Relaxed crystal structures

TaIr5PtSn (P4/mmm), relaxed in r2SCAN:
{"group": "P4/mmm", "cell": {"a": 3.943, "c": 7.853}, "sites": [["Sn", "1a", 0, 0, 0], ["Ta", "1b", 0, 0, 0.5], ["Pt", "1c", 0.5, 0.5, 0], ["Ir", "1d", 0.5, 0.5, 0.5], ["Ir", "4i", 0, 0.5, 0.2612]]}

TiIr5PtSn (P4/mmm), relaxed in r2SCAN:
{"group": "P4/mmm", "cell": {"a": 3.924, "c": 7.787}, "sites": [["Sn", "1a", 0, 0, 0], ["Ti", "1b", 0, 0, 0.5], ["Pt", "1c", 0.5, 0.5, 0], ["Ir", "1d", 0.5, 0.5, 0.5], ["Ir", "4i", 0, 0.5, 0.2626]]}

Ta2OsPtSn2 (I-42d), relaxed in r2SCAN:
{"group": "I-42d", "cell": {"a": 6.225, "c": 12.421}, "sites": [["Os", "4a", 0, 0, 0], ["Pt", "4b", 0, 0, 0.5], ["Sn", "8d", 0.2489, 0.25, 0.125], ["Ta", "8d", 0.7583, 0.25, 0.125]]}
